Relaxed structures from a DFT study of interstitial He at the coherent twin boundary on (111) in SiC (F-43m)

They can include metastable forms and reference structures, such as a clean host or a free molecule. Learned potentials proposed many of the starting structures, and made any amorphous part.

A guest at one site (C168HeSi168), relaxed in r2SCAN:
337
Lattice="9.2414 -5.3355 0 0 10.671 0 0 0 35.2273" pbc="T T T"
C 4.621 -2.665 1.876
C 7.701 -2.665 1.876
C 0.002 0.003 1.875
C 3.081 0.003 1.876
C 6.16 0.003 1.875
C 1.541 2.671 1.876
C 4.621 2.671 1.876
C 7.702 2.671 1.876
C 0 5.338 1.876
C 3.081 5.337 1.875
C 6.162 5.338 1.876
C 1.541 8.006 1.876
Si 6.161 -3.554 2.504
Si 1.541 -0.887 2.503
Si 4.621 -0.887 2.503
Si 7.7 -0.885 2.502
Si 0 1.782 2.503
Si 3.081 1.781 2.506
Si 6.162 1.782 2.503
Si 1.54 4.449 2.503
Si 4.622 4.449 2.503
Si 7.703 4.45 2.502
Si 0.001 7.117 2.504
Si 3.081 7.115 2.502
C 6.161 -3.554 4.392
C 1.542 -0.888 4.39
C 4.62 -0.888 4.39
C 7.698 -0.884 4.389
C 0 1.783 4.39
C 3.081 1.781 4.394
C 6.162 1.783 4.39
C 1.539 4.449 4.39
C 4.623 4.449 4.39
C 7.706 4.451 4.389
C 0.001 7.117 4.392
C 3.081 7.112 4.389
Si 7.702 -4.442 5.019
Si 6.16 -1.776 5.019
Si 9.237 -1.773 5.012
Si 1.539 0.891 5.02
Si 4.623 0.891 5.02
Si 7.701 0.894 5.019
Si 3.081 3.562 5.02
Si 6.167 3.563 5.012
Si 1.54 6.226 5.019
Si 4.622 6.226 5.019
Si 0.002 8.895 5.019
Si 3.081 8.889 5.012
C 7.702 -4.44 6.907
C 6.158 -1.777 6.907
C 9.223 -1.764 6.897
C 1.535 0.889 6.905
C 4.627 0.889 6.905
C 7.701 0.895 6.907
C 3.081 3.567 6.905
C 6.181 3.571 6.897
C 1.538 6.226 6.907
C 4.624 6.226 6.907
C 0.004 8.894 6.907
C 3.081 8.873 6.897
Si 7.695 -2.664 7.541
Si -0.001 0.002 7.539
Si 3.081 -0.041 7.525
Si 6.162 0.002 7.539
Si 9.237 0.008 7.541
Si 1.502 2.693 7.525
Si 4.66 2.693 7.525
Si 7.709 2.672 7.541
Si 3.081 5.34 7.539
Si 6.166 5.344 7.541
Si 1.538 8 7.541
Si 4.624 8 7.541
He 3.081 1.781 8.376
C 4.622 -2.668 9.434
C 7.698 -2.664 9.434
C 3.081 -0.027 9.441
C 6.167 0 9.433
C 9.239 0.005 9.434
C 1.515 2.685 9.441
C 4.647 2.685 9.441
C 7.705 2.671 9.434
C 3.081 5.344 9.433
C 6.164 5.34 9.434
C 9.237 5.335 9.433
C 1.54 8.003 9.434
Si 7.701 -4.442 10.061
Si 6.16 -1.777 10.061
Si 9.232 -1.77 10.069
Si 1.53 0.886 10.066
Si 4.632 0.886 10.066
Si 7.702 0.894 10.061
Si 3.081 3.572 10.066
Si 6.171 3.565 10.069
Si 1.539 6.227 10.061
Si 4.623 6.227 10.061
Si 0.002 8.894 10.061
Si 3.081 8.884 10.069
C 7.702 -4.443 11.949
C 6.16 -1.776 11.949
C 7.701 0.893 11.949
C 1.54 6.227 11.949
C 4.622 6.227 11.949
C 0.001 8.895 11.949
C 9.237 -1.773 11.955
C 1.539 0.891 11.951
C 4.622 0.891 11.951
C 3.081 3.561 11.951
C 6.166 3.562 11.955
C 3.081 8.89 11.955
Si 6.161 -3.554 12.577
Si 9.24 -3.553 12.579
Si 1.541 -0.889 12.579
Si 4.62 -0.889 12.579
Si 7.699 -0.885 12.58
Si 3.081 1.781 12.576
Si 6.163 1.782 12.579
Si 1.539 4.449 12.579
Si 4.623 4.449 12.579
Si 7.704 4.45 12.58
Si 0 7.117 12.577
Si 3.081 7.114 12.58
C 6.161 -3.555 14.465
C 1.541 -0.887 14.466
C 4.621 -0.887 14.466
C 7.7 -0.886 14.467
C 0 1.781 14.466
C 3.081 1.781 14.464
C 6.161 1.781 14.466
C 1.54 4.449 14.466
C 4.621 4.449 14.466
C 7.703 4.45 14.467
C 0 7.116 14.465
C 3.081 7.115 14.467
Si 4.621 -2.666 15.093
Si 7.701 -2.665 15.093
Si 0.001 0.003 15.094
Si 3.081 0.002 15.093
Si 6.161 0.003 15.094
Si 1.54 2.67 15.093
Si 4.621 2.67 15.093
Si 7.702 2.67 15.093
Si 0 5.338 15.093
Si 3.081 5.337 15.094
Si 6.162 5.338 15.093
Si 1.541 8.005 15.093
C 4.621 -2.666 16.98
C 7.701 -2.665 16.98
C 0.001 0.002 16.981
C 3.081 0.002 16.98
C 6.161 0.002 16.981
C 1.541 2.67 16.98
C 4.621 2.67 16.98
C 7.702 2.67 16.98
C 0 5.338 16.98
C 3.081 5.337 16.981
C 6.161 5.338 16.98
C 1.54 8.005 16.98
Si 7.701 -4.444 17.608
Si 3.081 -1.776 17.607
Si 6.161 -1.776 17.608
Si 1.541 0.892 17.608
Si 4.621 0.892 17.608
Si 7.701 0.892 17.608
Si 0 3.559 17.607
Si 3.081 3.559 17.608
Si 6.161 3.559 17.607
Si 1.54 6.227 17.608
Si 4.621 6.227 17.608
Si 0 8.895 17.608
C 7.701 -4.444 19.495
C 3.081 -1.776 19.495
C 6.161 -1.776 19.495
C 1.541 0.891 19.495
C 4.621 0.891 19.495
C 7.701 0.891 19.495
C 0 3.559 19.495
C 3.081 3.559 19.495
C 6.161 3.559 19.495
C 1.54 6.227 19.495
C 4.621 6.227 19.495
C 0 8.895 19.495
Si 6.161 -3.555 20.122
Si 1.54 -0.887 20.122
Si 4.621 -0.887 20.122
Si 7.701 -0.887 20.122
Si 0 1.781 20.122
Si 3.081 1.781 20.122
Si 6.161 1.781 20.122
Si 1.54 4.448 20.122
Si 4.621 4.448 20.122
Si 7.701 4.448 20.122
Si 0 7.116 20.122
Si 3.081 7.116 20.122
C 6.161 -3.555 22.009
C 1.54 -0.887 22.009
C 4.621 -0.887 22.009
C 7.701 -0.887 22.009
C 0 1.781 22.009
C 3.081 1.781 22.009
C 6.161 1.781 22.009
C 1.54 4.448 22.009
C 4.621 4.448 22.009
C 7.701 4.448 22.009
C 0 7.116 22.009
C 3.081 7.116 22.009
Si 4.621 -2.666 22.636
Si 7.701 -2.666 22.636
Si 0 0.002 22.636
Si 3.081 0.002 22.636
Si 6.161 0.002 22.636
Si 1.54 2.67 22.636
Si 4.621 2.67 22.636
Si 7.701 2.67 22.636
Si 0 5.338 22.636
Si 3.081 5.338 22.636
Si 6.161 5.338 22.636
Si 1.54 8.005 22.636
C 4.621 -2.666 24.523
C 7.701 -2.666 24.523
C 0 0.002 24.523
C 3.081 0.002 24.523
C 6.161 0.002 24.523
C 1.54 2.67 24.523
C 4.621 2.67 24.523
C 7.701 2.67 24.523
C 0 5.338 24.523
C 3.081 5.338 24.523
C 6.161 5.338 24.523
C 1.54 8.005 24.523
Si 7.701 -4.444 25.155
Si 3.081 -1.776 25.155
Si 6.161 -1.776 25.155
Si 1.54 0.891 25.155
Si 4.621 0.891 25.155
Si 7.701 0.891 25.155
Si 0 3.559 25.155
Si 3.081 3.559 25.155
Si 6.161 3.559 25.155
Si 1.54 6.227 25.155
Si 4.621 6.227 25.155
Si 0 8.895 25.155
C 7.701 -4.444 27.047
C 3.081 -1.776 27.047
C 6.161 -1.776 27.047
C 1.541 0.892 27.047
C 4.621 0.892 27.047
C 7.701 0.892 27.047
C 0 3.559 27.047
C 3.081 3.559 27.047
C 6.161 3.559 27.047
C 1.541 6.227 27.047
C 4.621 6.227 27.047
C 0 8.895 27.047
Si 4.621 -2.665 27.673
Si 7.701 -2.665 27.673
Si 0 0.002 27.673
Si 3.081 0.002 27.673
Si 6.161 0.002 27.673
Si 1.541 2.67 27.673
Si 4.621 2.67 27.673
Si 7.701 2.67 27.673
Si 0 5.338 27.673
Si 3.081 5.338 27.673
Si 6.161 5.338 27.673
Si 1.541 8.006 27.673
C 4.621 -2.665 29.559
C 7.702 -2.665 29.559
C 0 0.002 29.559
C 3.081 0.002 29.559
C 6.161 0.002 29.559
C 1.541 2.67 29.559
C 4.621 2.67 29.559
C 7.702 2.67 29.559
C 0 5.338 29.559
C 3.081 5.338 29.559
C 6.161 5.338 29.559
C 1.541 8.006 29.559
Si 6.161 -3.555 30.187
Si 1.541 -0.887 30.187
Si 4.621 -0.887 30.187
Si 7.702 -0.887 30.187
Si 0 1.781 30.187
Si 3.081 1.781 30.187
Si 6.161 1.781 30.187
Si 1.541 4.449 30.187
Si 4.621 4.449 30.187
Si 7.702 4.449 30.187
Si 0 7.116 30.187
Si 3.081 7.116 30.187
C 6.161 -3.554 32.074
C 1.541 -0.887 32.074
C 4.621 -0.887 32.074
C 7.702 -0.887 32.074
C 0 1.781 32.074
C 3.081 1.781 32.074
C 6.161 1.781 32.074
C 1.541 4.449 32.074
C 4.621 4.449 32.074
C 7.702 4.449 32.074
C 0 7.117 32.074
C 3.081 7.117 32.074
Si 7.702 -4.444 32.702
Si 3.081 -1.776 32.702
Si 6.161 -1.776 32.702
Si 1.541 0.892 32.702
Si 4.621 0.892 32.702
Si 7.702 0.892 32.702
Si 0 3.56 32.702
Si 3.081 3.56 32.702
Si 6.161 3.56 32.702
Si 1.541 6.227 32.702
Si 4.621 6.227 32.702
Si 0.001 8.895 32.702
C 7.702 -4.443 34.589
C 3.081 -1.776 34.589
C 6.161 -1.776 34.589
C 1.541 0.892 34.588
C 4.621 0.892 34.588
C 7.702 0.892 34.589
C 0.001 3.56 34.589
C 3.081 3.56 34.588
C 6.161 3.56 34.589
C 1.541 6.227 34.589
C 4.621 6.227 34.589
C 0.001 8.895 34.589
Si 4.621 -2.665 35.216
Si 7.702 -2.665 35.216
Si 0.001 0.003 35.216
Si 3.081 0.003 35.217
Si 6.161 0.003 35.216
Si 1.541 2.67 35.217
Si 4.621 2.67 35.217
Si 7.702 2.671 35.216
Si 0 5.338 35.216
Si 3.081 5.338 35.216
Si 6.162 5.338 35.216
Si 1.541 8.006 35.216

A guest at one site (C168HeSi168), relaxed in r2SCAN:
337
Lattice="9.2414 -5.3355 0 0 10.671 0 0 0 35.2273" pbc="T T T"
C 4.621 -2.668 1.877
C 7.702 -2.668 1.877
C 0.001 0 1.877
C 3.081 0 1.877
C 6.161 0 1.877
C 1.541 2.668 1.877
C 4.621 2.668 1.877
C 7.702 2.668 1.877
C 0.001 5.336 1.877
C 3.081 5.336 1.877
C 6.161 5.336 1.877
C 1.541 8.003 1.877
Si 6.162 -3.557 2.504
Si 1.541 -0.889 2.504
Si 4.621 -0.889 2.504
Si 7.702 -0.889 2.504
Si 0.001 1.779 2.504
Si 3.081 1.779 2.504
Si 6.161 1.779 2.504
Si 1.541 4.446 2.504
Si 4.621 4.446 2.504
Si 7.702 4.446 2.504
Si 0.001 7.114 2.504
Si 3.081 7.114 2.504
C 6.162 -3.557 4.391
C 1.541 -0.889 4.391
C 4.621 -0.889 4.391
C 7.702 -0.889 4.391
C 0.001 1.779 4.391
C 3.081 1.779 4.391
C 6.161 1.779 4.391
C 1.541 4.446 4.391
C 4.621 4.446 4.391
C 7.702 4.446 4.391
C 0.001 7.114 4.391
C 3.081 7.114 4.391
Si 7.702 -4.446 5.018
Si 3.081 -1.778 5.018
Si 6.162 -1.778 5.018
Si 1.541 0.889 5.018
Si 4.621 0.889 5.018
Si 7.702 0.889 5.018
Si 0.001 3.557 5.018
Si 3.081 3.557 5.018
Si 6.161 3.557 5.018
Si 1.541 6.225 5.018
Si 4.621 6.225 5.018
Si 0.001 8.893 5.018
C 7.702 -4.446 6.904
C 3.081 -1.778 6.904
C 6.162 -1.778 6.904
C 1.541 0.889 6.904
C 4.621 0.889 6.904
C 7.702 0.889 6.904
C 0.001 3.557 6.904
C 3.081 3.557 6.904
C 6.161 3.557 6.904
C 1.541 6.225 6.904
C 4.621 6.225 6.904
C 0 8.893 6.904
Si 4.622 -2.668 7.536
Si 7.702 -2.668 7.536
Si 0.001 0 7.537
Si 3.081 0 7.537
Si 6.162 0 7.536
Si 1.541 2.668 7.537
Si 4.621 2.668 7.536
Si 7.702 2.668 7.536
Si 0.001 5.336 7.536
Si 3.081 5.336 7.536
Si 6.161 5.335 7.536
Si 1.541 8.004 7.536
C 4.622 -2.668 9.428
C 7.703 -2.668 9.428
C 0.001 0 9.429
C 3.081 0 9.429
C 6.162 -0.001 9.428
C 1.541 2.668 9.429
C 4.62 2.667 9.428
C 7.701 2.668 9.428
C 0.001 5.337 9.428
C 3.081 5.337 9.428
C 6.161 5.335 9.428
C 1.541 8.005 9.428
Si 7.701 -4.447 10.054
Si 3.082 -1.778 10.054
Si 6.164 -1.78 10.053
Si 1.541 0.889 10.057
Si 4.622 0.888 10.054
Si 7.702 0.889 10.055
Si 0.001 3.558 10.054
Si 3.081 3.558 10.054
Si 6.16 3.556 10.053
Si 1.541 6.227 10.053
Si 4.621 6.225 10.055
Si 0 8.893 10.054
C 3.084 -1.779 11.94
C 6.166 -1.781 11.94
C 1.541 0.889 11.943
C 4.623 0.887 11.94
C 7.702 0.889 11.942
C 0.002 3.56 11.94
C 3.08 3.56 11.94
C 6.157 3.554 11.94
C 9.239 3.557 11.94
C 1.541 6.23 11.939
C 4.621 6.225 11.942
C 7.7 6.223 11.94
Si 9.239 -3.555 12.569
Si 4.627 -0.893 12.562
Si 7.704 -0.889 12.571
Si 3.084 1.78 12.569
Si 6.161 1.776 12.57
Si 4.619 4.447 12.571
Si 7.696 4.443 12.562
Si 1.541 4.453 12.562
Si -0.001 7.116 12.571
Si 3.083 7.116 12.57
Si 6.162 7.112 12.571
Si 1.541 9.778 12.569
C 9.23 -3.55 14.449
C 4.645 -0.903 14.45
C 3.093 1.785 14.449
C 7.678 4.432 14.45
C 1.541 4.473 14.45
C 1.541 9.768 14.449
C 7.706 -0.888 14.459
C 6.161 1.775 14.459
C 9.239 1.781 14.459
C 4.618 4.448 14.459
C 3.084 7.116 14.459
C 6.162 7.11 14.459
Si 7.701 -2.667 15.086
Si 3.128 -0.027 15.07
Si 6.171 -0.001 15.089
Si 9.238 0.008 15.089
Si 1.541 2.722 15.07
Si 4.623 2.668 15.086
Si 7.697 2.66 15.089
Si 3.085 5.344 15.089
Si 6.152 5.335 15.089
Si 9.195 5.308 15.07
Si 1.541 8.002 15.086
Si 4.627 7.995 15.089
He 1.541 0.889 15.72
C 4.624 -2.67 16.977
C 7.703 -2.669 16.977
C 3.094 -0.008 16.988
C 6.165 -0.001 16.977
C 1.541 2.682 16.988
C 4.62 2.667 16.977
C 7.699 2.665 16.977
C 0 5.338 16.977
C 3.082 5.338 16.977
C 6.159 5.334 16.977
C 9.229 5.328 16.988
C 1.541 8.004 16.977
Si 3.085 -1.781 17.609
Si 6.164 -1.78 17.605
Si 4.625 0.887 17.609
Si 7.702 0.889 17.606
Si 0.001 3.561 17.609
Si 3.081 3.561 17.609
Si 6.16 3.556 17.605
Si 9.239 3.555 17.609
Si 1.541 6.227 17.605
Si 4.621 6.224 17.606
Si 7.699 6.222 17.609
Si 1.541 0.889 17.664
C 7.7 -4.445 19.498
C 6.161 -1.779 19.494
C 9.24 -1.778 19.498
C 1.541 0.889 19.524
C 4.623 0.89 19.498
C 7.702 0.889 19.495
C 3.083 3.557 19.498
C 6.162 3.557 19.494
C 1.541 6.223 19.494
C 4.621 6.224 19.495
C 0.001 8.89 19.498
C 3.081 8.89 19.498
Si 6.16 -3.557 20.124
Si 9.236 -3.554 20.132
Si 4.621 -0.89 20.124
Si 7.7 -0.889 20.124
Si 3.087 1.782 20.132
Si 6.163 1.779 20.124
Si 1.541 4.446 20.124
Si 4.623 4.446 20.124
Si 7.702 4.446 20.124
Si 0.001 7.112 20.124
Si 3.081 7.112 20.124
Si 1.541 9.774 20.132
C 6.161 -3.557 22.012
C 9.24 -3.556 22.016
C 4.621 -0.89 22.012
C 7.701 -0.889 22.012
C 3.083 1.779 22.016
C 6.162 1.779 22.012
C 1.541 4.446 22.012
C 4.622 4.446 22.012
C 7.702 4.446 22.012
C 0.001 7.113 22.012
C 3.081 7.113 22.012
C 1.541 9.779 22.017
Si 4.621 -2.668 22.639
Si 7.7 -2.667 22.641
Si 0 -0.001 22.641
Si 3.082 -0.001 22.641
Si 6.161 0 22.639
Si 1.541 2.668 22.641
Si 4.623 2.668 22.641
Si 7.702 2.667 22.639
Si 0 5.335 22.639
Si 3.081 5.335 22.639
Si 6.162 5.336 22.639
Si 1.541 8.001 22.641
C 4.621 -2.668 24.525
C 7.701 -2.668 24.527
C 0 -0.001 24.526
C 3.081 -0.001 24.526
C 6.161 0 24.525
C 1.541 2.667 24.526
C 4.622 2.668 24.527
C 7.702 2.667 24.525
C 0 5.335 24.525
C 3.081 5.335 24.525
C 6.162 5.335 24.525
C 1.541 8.002 24.527
Si 7.701 -4.447 25.158
Si 3.081 -1.779 25.158
Si 6.161 -1.779 25.158
Si 1.541 0.889 25.158
Si 4.621 0.889 25.158
Si 7.702 0.889 25.157
Si 0 3.557 25.158
Si 3.081 3.557 25.158
Si 6.162 3.557 25.158
Si 1.541 6.224 25.158
Si 4.621 6.224 25.157
Si 0.001 8.892 25.158
C 3.081 -1.779 27.05
C 6.161 -1.779 27.05
C 1.541 0.889 27.05
C 4.621 0.889 27.05
C 7.702 0.889 27.05
C 3.081 3.557 27.05
C 6.162 3.557 27.05
C 1.541 6.224 27.05
C 4.621 6.224 27.05
C 7.702 -4.447 27.05
C 0 3.557 27.05
C 0 8.892 27.05
Si 4.621 -2.668 27.675
Si 7.701 -2.668 27.675
Si 0 0 27.675
Si 3.081 0 27.675
Si 6.161 0 27.675
Si 1.541 2.667 27.675
Si 4.621 2.667 27.675
Si 7.702 2.667 27.675
Si 0 5.335 27.675
Si 3.081 5.335 27.675
Si 6.161 5.335 27.675
Si 1.541 8.003 27.675
C 4.621 -2.668 29.562
C 7.702 -2.668 29.562
C 0 0 29.562
C 3.081 0 29.562
C 6.161 0 29.562
C 1.541 2.667 29.562
C 4.621 2.668 29.562
C 7.702 2.667 29.562
C 0 5.335 29.562
C 3.081 5.335 29.562
C 6.161 5.335 29.562
C 1.541 8.003 29.562
Si 6.161 -3.557 30.189
Si 1.541 -0.89 30.189
Si 4.621 -0.89 30.189
Si 7.702 -0.889 30.189
Si 0 1.778 30.189
Si 3.081 1.778 30.189
Si 6.161 1.778 30.189
Si 1.541 4.446 30.189
Si 4.621 4.446 30.189
Si 7.702 4.446 30.189
Si 0 7.114 30.189
Si 3.081 7.114 30.189
C 6.161 -3.557 32.076
C 1.541 -0.889 32.076
C 4.621 -0.889 32.076
C 7.702 -0.889 32.076
C 0 1.778 32.076
C 3.081 1.778 32.076
C 6.161 1.778 32.076
C 1.541 4.446 32.076
C 4.621 4.446 32.076
C 7.702 4.446 32.076
C 0 7.114 32.076
C 3.081 7.114 32.076
Si 7.702 -4.446 32.703
Si 3.081 -1.779 32.703
Si 6.161 -1.779 32.703
Si 1.541 0.889 32.703
Si 4.621 0.889 32.703
Si 7.702 0.889 32.704
Si 0 3.557 32.703
Si 3.081 3.557 32.703
Si 6.161 3.557 32.704
Si 1.541 6.225 32.703
Si 4.621 6.225 32.703
Si 0 8.892 32.703
C 7.702 -4.446 34.59
C 3.081 -1.779 34.59
C 6.161 -1.779 34.59
C 1.541 0.889 34.59
C 4.621 0.889 34.59
C 7.702 0.889 34.59
C 0.001 3.557 34.59
C 3.081 3.557 34.59
C 6.161 3.557 34.59
C 1.541 6.225 34.59
C 4.621 6.225 34.59
C 0 8.893 34.59
Si 4.621 -2.668 35.218
Si 7.702 -2.668 35.218
Si 0.001 0 35.218
Si 3.081 0 35.218
Si 6.161 0 35.218
Si 1.541 2.668 35.218
Si 4.621 2.668 35.218
Si 7.702 2.668 35.218
Si 0.001 5.336 35.218
Si 3.081 5.336 35.218
Si 6.161 5.336 35.218
Si 1.541 8.003 35.218
